Relaxed point defects in Cu2Ga3Al3TeS9 (P1)

Each is one defect in a periodic cell, named by the atoms that it adds and removes. Nearby atoms may have rearranged, and its site needn't be the most stable one. Unless it was free, the lattice is the bulk crystal's, which may come from another functional.

One interstitial S atom (Al9Cu6Ga9S28Te3, charge -2), loosely relaxed in r2SCAN:
55
Lattice="0.1601 -8.657 -4.9127 -0.0494 2.1937 -9.8321 11.8797 -0.0074 0.0046" pbc="T T T"
S 4.203 -5.404 -13.83
S 7.67 -6.455 -13.161
Ga 2.685 -4.245 -12.66
S 8.763 -3.487 -12.078
Al 9.403 -6.613 -11.767
S 5.886 -3.318 -11.635
Ga 1.072 -0.895 -11.358
Ga 0.558 -6.756 -11.081
S 10.833 -5.216 -10.903
S 2.287 -5.365 -10.784
Al 4.615 -1.943 -10.556
S 5.49 -6.524 -10.285
Cu 7.626 -3.047 -10.16
S 5.269 0.153 -10.239
S 8.61 -1.004 -9.718
Te 0.459 -2.484 -9.41
Cu 3.885 -5.354 -9.176
Cu 3.418 1.064 -9.24
Al 7.05 -6.6 -8.727
S 4.196 -3.146 -8.71
Al 6.84 0.108 -8.649
S 7.723 -4.482 -8.457
Ga 10.435 -1.192 -8.264
Ga 10.572 -7.699 -8.185
S 10.981 0.958 -7.951
S 11.307 -5.508 -7.763
Ga 2.484 -2.142 -7.683
S 3.132 -6.45 -7.315
S 2.868 0.055 -7.241
Al 9.42 -4.35 -7.075
S 6.484 -7.657 -6.835
S 6.352 -1.099 -6.835
S 9.903 -2.287 -6.401
Ga 1.269 -5.399 -6.349
Al 4.938 -6.434 -5.775
S 1.824 -3.294 -5.816
Al 4.685 0.035 -5.834
Cu 8.25 -7.668 -5.363
Cu 8.087 -1.312 -5.338
S 8.867 -5.414 -5.213
S 5.548 -4.389 -5.223
S 8.647 0.882 -4.81
Te 0.458 -0.167 -4.577
Cu 3.694 -3.281 -4.475
Te 0.533 -6.747 -4.286
S 4.219 -1.102 -3.938
Ga 10.489 -5.179 -3.55
Al 7.184 -4.616 -3.552
S 7.604 -2.382 -3.356
S 11.18 -3.041 -2.95
Ga 2.516 -0.06 -2.914
S 2.981 -4.142 -2.406
Al 9.265 -2.196 -1.933
S 9.876 -0.114 -1.381
S 1.765 -1.013 -0.981

One interstitial Te atom (Al9Cu6Ga9S27Te4, charge -2), loosely relaxed in r2SCAN:
55
Lattice="0.1601 -8.657 -4.9127 -0.0494 2.1937 -9.8321 11.8797 -0.0074 0.0046" pbc="T T T"
S 4.324 -5.389 -13.824
S 7.605 -6.501 -13.161
Ga 2.592 -4.428 -12.766
S 6.461 -3.289 -11.86
Al 9.339 -6.531 -11.767
Ga 1.152 -1.105 -11.52
S 9.932 -4.439 -11.245
S 10.701 -0.953 -11.02
S 1.922 -5.438 -10.838
Al 4.892 -2.115 -10.801
S 5.434 -6.398 -10.293
Cu 8.118 -3.342 -10.286
S 5.215 0.057 -10.339
S 8.215 -1.066 -9.599
Cu 3.464 1.172 -9.44
Cu 3.645 -5.382 -9.294
Te 0.822 -2.567 -9.306
S 4.512 -3.278 -8.939
Al 6.98 -6.491 -8.695
Ga 10.469 -1.136 -8.673
Al 6.614 0.094 -8.591
S 7.674 -4.418 -8.311
Ga 10.515 -7.53 -8.169
Ga 2.872 -2.185 -7.893
S 10.987 1.039 -7.799
S 11.177 -5.357 -7.722
S 2.995 0.132 -7.377
S 2.991 -6.356 -7.286
S 6.366 -7.633 -6.88
Al 9.34 -4.296 -6.858
S 6.227 -1.06 -6.731
S 9.902 -2.15 -6.618
Ga 1.067 1.174 -6.513
Ga 0.985 -5.064 -6.052
S 2.187 -3.114 -5.986
Al 4.821 -6.39 -5.846
Al 4.674 0.153 -5.717
Cu 8.18 -1.162 -5.486
S 5.495 -4.293 -5.445
Cu 8.033 -7.623 -5.334
S 8.768 -5.474 -4.902
S 8.63 1.067 -4.842
Te 0.623 -7.201 -4.534
Cu 3.782 -3.224 -4.386
Te 0.4 -0.17 -4.429
Te 11.675 -3.563 -3.993
Al 7.046 -4.333 -3.85
S 4.167 -1.014 -3.896
S 7.66 -2.214 -3.478
Ga 10.611 -5.759 -3.379
Ga 2.493 0.037 -2.828
S 3.19 -4.377 -2.499
Al 8.923 -2.035 -1.67
S 9.68 0.071 -1.404
S 1.798 -1.193 -1.07

One interstitial Ga atom (Al9Cu6Ga10S27Te3, charge +3), relaxed in r2SCAN:
55
Lattice="0.1601 -8.657 -4.9127 -0.0494 2.1937 -9.8321 11.8797 -0.0074 0.0046" pbc="T T T"
S 4.303 -5.382 -13.697
S 7.689 -6.484 -13.142
Ga 2.54 -4.402 -12.679
Al 9.429 -6.454 -11.749
S 6.418 -3.246 -11.718
Ga 1.114 -0.989 -11.317
S 9.973 -4.368 -11.178
S 1.862 -5.381 -10.754
Al 4.727 -2.192 -10.742
S 5.441 -6.439 -10.262
Cu 8.171 -3.327 -10.231
S 5.273 0.038 -10.244
S 8.88 -7.57 -9.743
S 8.725 -1.081 -9.724
Cu 3.656 -5.348 -9.349
Te 0.449 -2.48 -9.328
Cu 3.474 1.166 -9.294
Al 7.099 -6.42 -8.796
S 4.285 -3.21 -8.816
Al 7.01 0.062 -8.64
Ga 10.621 -7.59 -8.166
S 7.648 -4.357 -8.231
Ga 10.494 -1.095 -8.145
S 11.197 -5.392 -7.769
Ga 2.543 -2.223 -7.794
S 11.084 1.105 -7.777
S 3.074 -6.419 -7.341
S 2.975 0.06 -7.307
S 6.347 -1.128 -6.865
S 6.551 -7.545 -6.786
Al 9.371 -4.309 -6.829
Ga 1.204 -5.296 -6.385
Ga 1.108 1.204 -6.411
S 9.927 -2.21 -6.276
S 1.85 -3.218 -5.869
Al 4.812 0.123 -5.851
Al 4.755 -6.417 -5.718
S 5.43 -4.316 -5.431
Cu 8.124 -1.094 -5.428
Cu 8.306 -7.623 -5.249
S 8.804 -5.376 -4.797
Cu 3.631 -3.324 -4.454
Te 0.527 -6.81 -4.417
Te 0.425 -0.333 -4.443
S 4.165 -1.108 -3.908
Al 6.93 -4.419 -3.795
S 7.657 -2.197 -3.387
Ga 10.546 -5.469 -3.221
S 11.128 -3.249 -2.865
Ga 2.379 -0.007 -2.781
S 3.014 -4.294 -2.436
Ga 5.898 -1.079 -2.375
Al 9.407 -2.149 -1.824
S 9.879 -0.032 -1.375
S 1.776 -1.101 -0.911

One interstitial Ga atom (Al9Cu6Ga10S27Te3, charge +1), loosely relaxed in r2SCAN:
55
Lattice="0.1601 -8.657 -4.9127 -0.0494 2.1937 -9.8321 11.8797 -0.0074 0.0046" pbc="T T T"
S 4.425 -5.611 -14.173
S 7.703 -6.469 -13.207
Ga 4.902 -4.892 -12.105
Ga 2.593 -4.235 -12.11
Al 9.43 -6.438 -11.8
S 6.402 -3.15 -11.74
S 9.928 -4.335 -11.252
Ga 1.073 -0.827 -11.313
Al 4.672 -1.962 -10.689
S 1.516 -5.46 -10.47
S 5.407 0.076 -10.371
S 5.349 -6.399 -10.294
Cu 8.194 -3.243 -10.263
S 8.891 -7.522 -9.795
S 8.702 -1.023 -9.753
Cu 3.523 0.903 -9.455
Te 0.42 -2.407 -9.381
Cu 3.483 -5.365 -9.294
S 4.191 -3.205 -8.883
Al 7.145 -6.369 -8.789
Al 6.889 0.074 -8.709
S 7.69 -4.282 -8.293
Ga 10.626 -7.577 -8.172
Ga 10.432 -1.082 -8.186
Ga 2.486 -2.202 -7.801
S 11.068 1.107 -7.821
S 11.229 -5.401 -7.662
S 2.922 0.101 -7.373
S 3.109 -6.429 -7.311
S 6.615 -7.56 -7.009
Al 9.382 -4.288 -6.831
S 6.341 -1.045 -6.849
Ga 1.039 1.157 -6.384
Ga 1.296 -5.327 -6.311
S 9.903 -2.175 -6.307
Al 5.037 -6.414 -5.942
S 1.844 -3.199 -5.873
Al 4.697 0.055 -5.837
Cu 8.256 -7.616 -5.386
S 5.403 -4.293 -5.359
Cu 8.1 -1.095 -5.368
S 8.841 -5.392 -4.831
Cu 3.623 -3.152 -4.453
Te 0.407 -0.367 -4.42
Te 0.755 -6.735 -4.222
Al 7.044 -4.253 -3.877
S 4.233 -1.012 -3.929
S 7.616 -2.165 -3.377
Ga 10.611 -5.43 -3.268
Ga 2.498 -0.034 -2.868
S 11.112 -3.209 -2.849
S 2.975 -4.056 -2.394
Al 9.301 -2.11 -1.927
S 9.91 -0.027 -1.386
S 1.747 -0.962 -0.926

One interstitial Ga atom (Al9Cu6Ga10S27Te3, charge +2, atomic moments summing to 0.7 μB), loosely relaxed in r2SCAN:
55
Lattice="0.1601 -8.657 -4.9127 -0.0494 2.1937 -9.8321 11.8797 -0.0074 0.0046" pbc="T T T"
S 4.308 -5.362 -13.732
S 7.69 -6.517 -13.152
Ga 2.564 -4.388 -12.686
S 3.022 -2.106 -12.236
Al 9.408 -6.46 -11.74
S 6.42 -3.247 -11.709
Ga 1.173 -0.99 -11.319
S 9.979 -4.37 -11.198
S 1.86 -5.378 -10.769
Al 4.768 -2.186 -10.663
S 5.431 -6.418 -10.276
Cu 8.187 -3.307 -10.247
S 5.262 -0.025 -10.091
S 8.826 -7.552 -9.73
S 8.737 -1.076 -9.715
Cu 3.636 -5.37 -9.341
Te 0.473 -2.473 -9.344
Cu 3.468 1.186 -9.315
Al 7.05 -6.382 -8.76
S 4.266 -3.253 -8.773
Al 6.988 0.015 -8.592
Ga 10.566 -7.589 -8.169
S 7.658 -4.313 -8.25
Ga 10.504 -1.103 -8.162
S 11.178 -5.399 -7.769
Ga 2.537 -2.227 -7.766
S 11.066 1.106 -7.776
S 3.064 -6.426 -7.332
S 2.931 0.074 -7.346
S 6.538 -7.451 -6.777
Al 9.359 -4.308 -6.824
S 6.34 -1.128 -6.786
Ga 1.201 -5.294 -6.409
Ga 1.092 1.204 -6.415
S 9.941 -2.211 -6.295
Al 4.753 0.146 -5.865
S 1.818 -3.223 -5.848
Al 4.792 -6.361 -5.733
S 5.442 -4.26 -5.375
Cu 8.149 -1.091 -5.408
Cu 8.296 -7.66 -5.269
S 8.836 -5.427 -4.807
Te 0.549 -6.809 -4.439
Cu 3.607 -3.317 -4.436
Te 0.366 -0.304 -4.446
S 4.024 -1.061 -4.047
Al 6.99 -4.42 -3.782
S 7.819 -2.299 -3.433
Ga 10.574 -5.462 -3.235
S 11.199 -3.26 -2.849
Ga 2.368 -0.001 -2.84
Ga 5.881 -1.134 -2.404
Al 9.435 -2.188 -1.843
S 9.878 -0.059 -1.383
S 1.79 -1.082 -0.947

One interstitial Al atom (Al10Cu6Ga9S27Te3, charge +3), relaxed in r2SCAN:
55
Lattice="0.1601 -8.657 -4.9127 -0.0494 2.1937 -9.8321 11.8797 -0.0074 0.0046" pbc="T T T"
S 4.301 -5.39 -13.728
S 7.751 -6.486 -13.198
Ga 2.498 -4.294 -12.618
Al 6.013 -5.369 -12.209
Al 9.517 -6.443 -11.655
S 6.49 -3.197 -11.721
Ga 1.161 -0.932 -11.309
S 9.995 -4.325 -11.211
S 1.894 -5.387 -10.747
Al 4.709 -2.047 -10.645
S 5.39 0.052 -10.355
S 5.45 -6.436 -10.268
Cu 8.253 -3.268 -10.183
S 8.888 -7.566 -9.722
S 8.752 -1.017 -9.723
Cu 3.597 1.032 -9.366
Cu 3.647 -5.309 -9.302
Te 0.48 -2.445 -9.342
S 4.311 -3.202 -8.79
Al 6.884 -0.058 -8.715
Al 7.172 -6.42 -8.643
S 7.693 -4.311 -8.233
Ga 10.499 -1.102 -8.15
Ga 10.648 -7.581 -8.137
S 11.245 -5.381 -7.777
Ga 2.545 -2.222 -7.775
S 11.08 1.119 -7.786
S 2.964 0.078 -7.354
S 3.14 -6.422 -7.313
S 6.505 -7.612 -6.871
Al 9.433 -4.279 -6.839
S 6.418 -1.077 -6.805
Ga 1.274 -5.28 -6.415
Ga 1.109 1.188 -6.4
S 9.979 -2.193 -6.271
Al 4.973 -6.359 -5.853
S 1.863 -3.203 -5.852
Al 4.731 -0.015 -5.831
Cu 8.277 -7.566 -5.441
S 5.444 -4.262 -5.359
Cu 8.176 -1.156 -5.322
S 8.881 -5.398 -4.833
Cu 3.659 -3.158 -4.453
Te 0.59 -6.814 -4.444
Te 0.447 -0.304 -4.412
Al 7.098 -4.246 -3.89
S 4.287 -1.028 -3.904
Ga 10.623 -5.414 -3.256
S 7.65 -2.184 -3.323
S 11.199 -3.216 -2.858
Ga 2.542 -0.048 -2.88
S 3.081 -4.242 -2.439
Al 9.37 -2.136 -1.917
S 9.922 -0.038 -1.355
S 1.86 -1.049 -0.953

S in place of one Cu atom (Al9Cu5Ga9S28Te3, charge +1), loosely relaxed in r2SCAN:
54
Lattice="0.1601 -8.657 -4.9127 -0.0494 2.1937 -9.8321 11.8797 -0.0074 0.0046" pbc="T T T"
S 4.237 -5.403 -13.751
S 7.656 -6.476 -13.149
Ga 2.587 -4.373 -12.65
S 3.012 -2.083 -12.256
S 6.239 -3.312 -11.973
Al 9.342 -6.59 -11.742
S 9.901 -4.406 -11.25
Ga 1.189 -0.93 -11.309
S 1.849 -5.383 -10.751
Al 4.783 -2.048 -10.683
S 7.956 -3.989 -10.478
S 5.358 0.054 -10.298
S 5.45 -6.451 -10.21
S 8.846 -7.561 -9.686
S 8.742 -0.917 -9.694
Cu 3.553 1.084 -9.358
Cu 3.644 -5.382 -9.328
Te 0.481 -2.428 -9.342
S 4.285 -3.237 -8.851
Al 6.896 0.064 -8.668
Al 6.995 -6.556 -8.6
Ga 10.616 -7.578 -8.157
Ga 10.464 -1.077 -8.188
S 7.657 -4.464 -8.049
S 11.228 -5.376 -7.763
Ga 2.588 -2.218 -7.773
S 11.075 1.109 -7.735
S 3.093 -6.428 -7.31
S 2.985 0.065 -7.332
Al 9.456 -4.296 -6.762
S 6.37 -1.081 -6.812
S 6.457 -7.658 -6.738
Ga 1.264 -5.305 -6.404
Ga 1.142 1.177 -6.401
S 9.953 -2.179 -6.292
S 1.848 -3.217 -5.865
Al 4.776 0.082 -5.754
Al 4.883 -6.422 -5.737
S 5.408 -4.269 -5.406
Cu 8.139 -1.12 -5.351
Cu 8.237 -7.626 -5.299
S 8.826 -5.386 -4.79
Te 0.531 -6.759 -4.37
Cu 3.629 -3.214 -4.434
Te 0.447 -0.286 -4.403
Al 7.008 -4.209 -3.862
S 4.231 -1.079 -3.908
Ga 10.576 -5.293 -3.289
S 7.659 -2.158 -3.343
Ga 2.541 -0.052 -2.854
S 11.161 -3.16 -2.798
Al 9.308 -2.078 -1.847
S 9.895 0.017 -1.358
S 1.81 -1.038 -0.937

S in place of one Ga atom (Al9Cu6Ga8S28Te3, charge +1), loosely relaxed in r2SCAN:
54
Lattice="0.1601 -8.657 -4.9127 -0.0494 2.1937 -9.8321 11.8797 -0.0074 0.0046" pbc="T T T"
S 4.304 -5.369 -13.727
S 7.703 -6.543 -13.167
Ga 2.586 -4.379 -12.652
S 3.202 -2.185 -12.294
S 6.486 -3.284 -11.761
Al 9.362 -6.493 -11.703
S 9.972 -4.413 -11.184
S 1.28 -0.507 -11.245
S 1.858 -5.407 -10.745
Al 4.883 -2.14 -10.715
S 5.457 -6.468 -10.264
S 5.355 0.014 -10.288
Cu 8.186 -3.334 -10.241
S 8.662 -1.075 -9.734
Te 0.528 -2.199 -9.532
Cu 3.661 -5.414 -9.336
Cu 3.728 1.111 -9.175
S 4.278 -3.267 -8.857
Al 7.009 -6.483 -8.656
Al 6.885 0.015 -8.642
S 7.664 -4.382 -8.259
Ga 10.397 -1.054 -8.209
Ga 10.557 -7.606 -8.141
S 11.197 -5.381 -7.783
Ga 2.612 -2.218 -7.814
S 11.069 1.094 -7.707
S 3.079 -6.405 -7.309
S 2.979 0.043 -7.26
S 6.44 -7.638 -6.819
Al 9.343 -4.329 -6.822
S 6.341 -1.132 -6.797
Ga 1.201 -5.307 -6.396
S 9.953 -2.218 -6.342
Ga 1.104 1.149 -6.342
S 1.827 -3.206 -5.93
Al 4.893 -6.424 -5.763
Al 4.791 0.053 -5.702
S 5.406 -4.288 -5.418
Cu 8.133 -1.187 -5.359
Cu 8.196 -7.687 -5.347
S 8.736 -5.469 -4.867
S 8.669 1.062 -4.792
Te 0.518 -6.736 -4.382
Cu 3.612 -3.312 -4.426
Te 0.41 -0.357 -4.335
S 4.178 -1.116 -3.868
Al 6.964 -4.318 -3.805
S 7.49 -2.183 -3.399
Ga 10.409 -5.452 -3.241
S 10.866 -3.3 -2.912
Ga 2.534 0.021 -2.869
Al 9.184 -2.185 -1.961
S 9.841 -0.1 -1.383
S 1.975 -0.942 -0.696

S in place of one Al atom (Al8Cu6Ga9S28Te3, charge +1), loosely relaxed in r2SCAN:
54
Lattice="0.1601 -8.657 -4.9127 -0.0494 2.1937 -9.8321 11.8797 -0.0074 0.0046" pbc="T T T"
S 4.338 -5.408 -13.742
S 7.735 -6.555 -13.201
Ga 2.608 -4.434 -12.7
S 3.082 -2.176 -12.227
Al 9.423 -6.444 -11.769
S 6.491 -3.199 -11.689
Ga 1.191 -1.065 -11.393
S 9.998 -4.377 -11.191
S 1.889 -5.4 -10.771
Al 4.827 -2.092 -10.661
S 5.45 -6.423 -10.298
S 5.37 0.037 -10.267
Cu 8.216 -3.305 -10.15
S 8.813 -7.518 -9.77
S 8.686 -1.191 -9.491
Cu 3.568 1.095 -9.356
Cu 3.673 -5.376 -9.332
Te 0.45 -2.435 -9.313
S 4.263 -3.237 -8.813
Al 6.987 -6.438 -8.68
Al 6.917 -0.036 -8.634
Ga 10.582 -7.505 -8.286
S 7.676 -4.368 -8.207
Ga 10.443 -1.13 -8.071
Ga 2.538 -2.23 -7.787
S 11.178 -5.379 -7.694
S 11.082 1.076 -7.721
S 3.093 -6.425 -7.307
S 2.96 0.063 -7.336
S 6.431 -7.573 -6.827
S 6.272 -1.115 -6.768
Al 9.348 -4.307 -6.744
Ga 1.122 1.167 -6.391
Ga 1.255 -5.314 -6.349
S 9.959 -2.237 -6.149
S 1.875 -3.225 -5.856
Al 4.87 -6.39 -5.734
Al 4.705 0.106 -5.743
Cu 8.106 -1.106 -5.431
Cu 8.133 -7.561 -5.29
S 5.446 -4.261 -5.331
S 8.841 -5.37 -4.723
Te 0.57 -6.947 -4.471
Cu 3.628 -3.25 -4.383
Te 0.424 -0.287 -4.371
S 4.156 -1.063 -3.91
Al 6.986 -4.3 -3.734
S 7.378 -1.926 -3.433
Ga 10.705 -5.467 -3.208
S 11.547 -3.409 -3.136
Ga 2.504 -0.063 -2.776
S 9.049 -1.903 -2.243
S 9.57 -0.056 -1.554
S 1.811 -1.164 -0.929

Te in place of one Cu atom (Al9Cu5Ga9S27Te4, charge +3), loosely relaxed in r2SCAN:
54
Lattice="0.1601 -8.657 -4.9127 -0.0494 2.1937 -9.8321 11.8797 -0.0074 0.0046" pbc="T T T"
S 4.315 -5.361 -13.712
S 7.693 -6.508 -13.152
Ga 2.557 -4.461 -12.645
S 2.938 -2.214 -11.926
Al 9.386 -6.474 -11.722
S 6.394 -3.288 -11.742
Ga 1.009 -0.902 -11.282
S 9.959 -4.379 -11.168
S 1.84 -5.414 -10.731
Al 4.924 -2.087 -10.571
S 5.476 -6.355 -10.298
S 5.356 0.062 -10.263
Cu 8.146 -3.305 -10.241
S 8.704 -1.08 -9.707
Cu 3.664 -5.366 -9.365
Te 0.394 -2.461 -9.357
Cu 3.582 1.136 -9.326
S 4.286 -3.256 -8.765
Al 7.039 -6.442 -8.701
Al 6.92 0.05 -8.664
Ga 10.546 -7.655 -8.162
S 7.656 -4.349 -8.233
Ga 10.427 -1.091 -8.139
Ga 2.553 -2.102 -7.986
S 11.154 -5.443 -7.809
S 11.062 1.094 -7.75
S 3.079 -6.398 -7.339
S 2.976 0.088 -7.311
S 6.486 -7.607 -6.832
Al 9.356 -4.325 -6.812
S 6.355 -1.107 -6.804
Ga 1.14 -5.441 -6.467
Ga 1.084 1.173 -6.406
S 9.931 -2.231 -6.268
S 1.634 -3.219 -6.119
Al 4.837 0.202 -5.852
Al 4.843 -6.527 -5.789
S 5.585 -4.318 -5.499
Cu 8.228 -7.688 -5.326
Cu 8.117 -1.167 -5.337
S 8.813 -5.451 -4.808
S 8.667 1.065 -4.809
Te 3.628 -3.148 -4.544
Te 0.54 -6.807 -4.398
Te 0.445 -0.33 -4.414
S 4.439 -0.793 -3.761
Al 7.121 -4.33 -3.679
S 7.623 -2.206 -3.336
Ga 10.54 -5.466 -3.205
S 11.112 -3.24 -2.87
Ga 2.443 0.004 -2.803
Al 9.294 -2.161 -1.866
S 9.884 -0.069 -1.353
S 1.836 -1.068 -0.915

Te in place of one Cu atom (Al9Cu5Ga9S27Te4, charge +1), loosely relaxed in r2SCAN:
54
Lattice="0.1601 -8.657 -4.9127 -0.0494 2.1937 -9.8321 11.8797 -0.0074 0.0046" pbc="T T T"
S 4.296 -5.395 -13.693
S 7.71 -6.511 -13.174
Ga 2.596 -4.397 -12.592
S 2.997 -2.211 -12.015
Al 9.378 -6.479 -11.718
S 6.388 -3.292 -11.675
Ga 1.134 -0.989 -11.353
S 9.971 -4.388 -11.184
S 1.845 -5.419 -10.713
Al 4.814 -2.118 -10.575
S 5.477 -6.332 -10.297
Cu 8.182 -3.295 -10.253
S 5.321 0.031 -10.252
S 8.711 -1.075 -9.716
Te 0.409 -2.435 -9.39
Cu 3.659 -5.363 -9.324
Cu 3.543 1.126 -9.335
Al 7.021 -6.44 -8.683
S 4.275 -3.258 -8.707
Al 6.907 0.052 -8.684
S 7.702 -4.361 -8.268
Ga 10.527 -7.649 -8.162
Ga 10.44 -1.113 -8.155
Ga 2.511 -2.178 -7.865
S 11.145 -5.467 -7.762
S 11.051 1.081 -7.728
S 3.087 -6.394 -7.285
S 2.941 0.088 -7.327
S 6.5 -7.605 -6.817
Al 9.344 -4.331 -6.789
S 6.361 -1.04 -6.806
Ga 1.144 -5.423 -6.407
Ga 1.092 1.179 -6.404
S 9.897 -2.223 -6.279
S 1.365 -3.205 -6.095
Al 4.793 0.217 -5.835
Al 4.89 -6.513 -5.729
S 5.705 -4.408 -5.469
Cu 8.259 -7.67 -5.331
Cu 8.1 -1.173 -5.322
Te 3.729 -2.848 -5.03
S 8.839 -5.454 -4.776
S 8.653 1.061 -4.81
Te 0.575 -6.839 -4.362
Te 0.441 -0.304 -4.4
S 4.393 -0.742 -3.774
Al 7.079 -4.365 -3.645
S 7.63 -2.236 -3.326
Ga 10.574 -5.475 -3.217
S 11.149 -3.259 -2.874
Ga 2.447 0.006 -2.778
Al 9.32 -2.19 -1.886
S 9.892 -0.093 -1.365
S 1.805 -1.104 -0.929

Te in place of one Cu atom (Al9Cu5Ga9S27Te4, charge +2, atomic moments summing to 0.8 μB), loosely relaxed in r2SCAN:
54
Lattice="0.1601 -8.657 -4.9127 -0.0494 2.1937 -9.8321 11.8797 -0.0074 0.0046" pbc="T T T"
S 4.305 -5.4 -13.682
S 7.684 -6.522 -13.151
Ga 2.586 -4.391 -12.633
S 2.979 -2.167 -12.091
Al 9.368 -6.492 -11.712
S 6.381 -3.285 -11.695
Ga 1.118 -0.971 -11.35
S 9.953 -4.395 -11.176
S 1.861 -5.396 -10.728
Al 4.804 -2.085 -10.625
S 5.475 -6.328 -10.283
S 5.317 0.051 -10.259
Cu 8.156 -3.316 -10.243
S 8.699 -1.08 -9.709
Te 0.382 -2.455 -9.404
Cu 3.666 -5.353 -9.322
Cu 3.539 1.118 -9.317
S 4.243 -3.224 -8.758
Al 7.021 -6.451 -8.663
Al 6.893 0.042 -8.686
S 7.702 -4.364 -8.252
Ga 10.436 -1.105 -8.156
Ga 10.536 -7.654 -8.141
Ga 2.469 -2.151 -7.918
S 11.157 -5.461 -7.771
S 11.045 1.088 -7.734
S 3.086 -6.404 -7.282
S 2.931 0.083 -7.306
S 6.511 -7.625 -6.807
Al 9.363 -4.34 -6.782
S 6.352 -1.051 -6.778
Ga 1.147 -5.422 -6.409
Ga 1.077 1.2 -6.399
S 9.903 -2.225 -6.279
S 1.451 -3.2 -6.076
Al 4.784 0.229 -5.819
Al 4.887 -6.549 -5.734
S 5.741 -4.443 -5.489
Cu 8.259 -7.693 -5.303
Cu 8.101 -1.175 -5.316
Te 3.826 -2.859 -5.058
S 8.856 -5.464 -4.772
S 8.65 1.061 -4.79
Te 0.56 -6.844 -4.372
Te 0.437 -0.298 -4.399
S 4.401 -0.751 -3.754
Al 7.115 -4.37 -3.655
S 7.634 -2.234 -3.324
Ga 10.581 -5.471 -3.206
S 11.141 -3.25 -2.871
Ga 2.435 -0.004 -2.773
Al 9.321 -2.183 -1.873
S 9.896 -0.093 -1.343
S 1.796 -1.094 -0.911

Te in place of one Ga atom (Al9Cu6Ga8S27Te4, charge +1), loosely relaxed in r2SCAN:
54
Lattice="0.1601 -8.657 -4.9127 -0.0494 2.1937 -9.8321 11.8797 -0.0074 0.0046" pbc="T T T"
S 4.326 -5.428 -13.764
S 7.713 -6.521 -13.141
Ga 2.657 -4.459 -12.642
S 3.391 -2.277 -12.236
Al 9.385 -6.486 -11.696
S 6.549 -3.306 -11.745
S 10.006 -4.405 -11.174
S 1.879 -5.425 -10.749
Al 5.033 -2.154 -10.597
S 5.462 -6.46 -10.274
Cu 8.229 -3.324 -10.198
S 5.387 0.018 -10.246
S 8.832 -7.585 -9.7
S 8.655 -1.066 -9.679
Te 0.491 -2.364 -9.451
Cu 3.68 -5.402 -9.343
Cu 3.619 1.079 -9.291
S 4.307 -3.279 -8.8
Al 7.008 -6.476 -8.659
Al 6.885 0.039 -8.586
S 7.67 -4.379 -8.245
Ga 10.437 -1.063 -8.198
Ga 10.546 -7.597 -8.132
S 11.19 -5.381 -7.76
Ga 2.614 -2.203 -7.82
S 11.076 1.104 -7.738
S 3.086 -6.368 -7.307
S 2.972 0.055 -7.298
S 6.442 -7.628 -6.822
Al 9.348 -4.304 -6.811
S 6.336 -1.129 -6.769
Ga 1.213 -5.283 -6.405
Ga 1.107 1.146 -6.388
S 9.953 -2.199 -6.318
S 1.832 -3.187 -5.914
Al 4.9 -6.416 -5.764
Al 4.774 0.066 -5.717
S 5.399 -4.283 -5.387
Cu 8.183 -7.675 -5.33
Cu 8.137 -1.17 -5.338
S 8.73 -5.442 -4.852
Cu 3.589 -3.27 -4.391
Te 0.565 -6.662 -4.347
Te 0.419 -0.296 -4.35
S 4.152 -1.084 -3.879
Al 6.958 -4.296 -3.777
S 7.414 -2.144 -3.379
Ga 10.389 -5.458 -3.234
S 10.66 -3.223 -2.912
Ga 2.529 0.063 -2.847
Te 1.286 -3.053 -1.996
Al 9.022 -2.09 -1.858
S 9.842 -0.06 -1.348
S 1.9 -0.991 -0.851

Te in place of one Al atom (Al8Cu6Ga9S27Te4, charge +1), relaxed in r2SCAN:
54
Lattice="0.1601 -8.657 -4.9127 -0.0494 2.1937 -9.8321 11.8797 -0.0074 0.0046" pbc="T T T"
S 4.253 -5.38 -13.746
S 7.795 -6.423 -13.089
Ga 2.429 -4.461 -12.803
Al 9.47 -6.443 -11.65
S 6.451 -3.252 -11.631
Ga 1.069 -1.018 -11.468
S 10.021 -4.325 -11.179
S 1.9 -5.39 -10.791
Te 4.668 -1.879 -10.603
S 5.468 -6.434 -10.263
Cu 8.223 -3.291 -10.219
S 5.58 0.334 -10.156
S 8.844 -7.582 -9.704
S 8.768 -1.046 -9.663
Te 0.513 -2.446 -9.384
Cu 3.609 1.093 -9.35
Cu 3.688 -5.34 -9.315
Al 7.025 -6.477 -8.659
S 4.393 -3.305 -8.58
Al 7.084 0.116 -8.498
S 7.675 -4.372 -8.255
Ga 10.574 -7.614 -8.155
Ga 10.537 -1.118 -8.127
S 11.158 -5.409 -7.777
Ga 2.531 -2.214 -7.759
S 11.108 1.093 -7.711
S 3.078 -6.442 -7.333
S 3.002 0.052 -7.326
S 6.474 -7.602 -6.799
Al 9.346 -4.321 -6.804
S 6.391 -1.095 -6.775
Ga 1.198 -5.349 -6.432
Ga 1.151 1.165 -6.375
S 9.936 -2.23 -6.271
S 1.739 -3.231 -5.924
Al 4.869 -6.433 -5.766
Al 4.791 0.09 -5.743
Cu 8.237 -7.647 -5.327
S 5.393 -4.306 -5.345
Cu 8.143 -1.169 -5.294
S 8.765 -5.42 -4.796
Cu 3.576 -3.179 -4.569
Te 0.418 -6.926 -4.537
Te 0.437 -0.306 -4.393
S 4.219 -1.095 -3.926
Al 6.968 -4.303 -3.775
Ga 10.54 -5.467 -3.279
S 7.559 -2.212 -3.317
S 2.642 -4.377 -2.861
S 11.042 -3.244 -2.882
Ga 2.526 -0.082 -2.857
Al 9.256 -2.176 -1.891
S 9.841 -0.087 -1.392
S 1.874 -1.184 -0.976
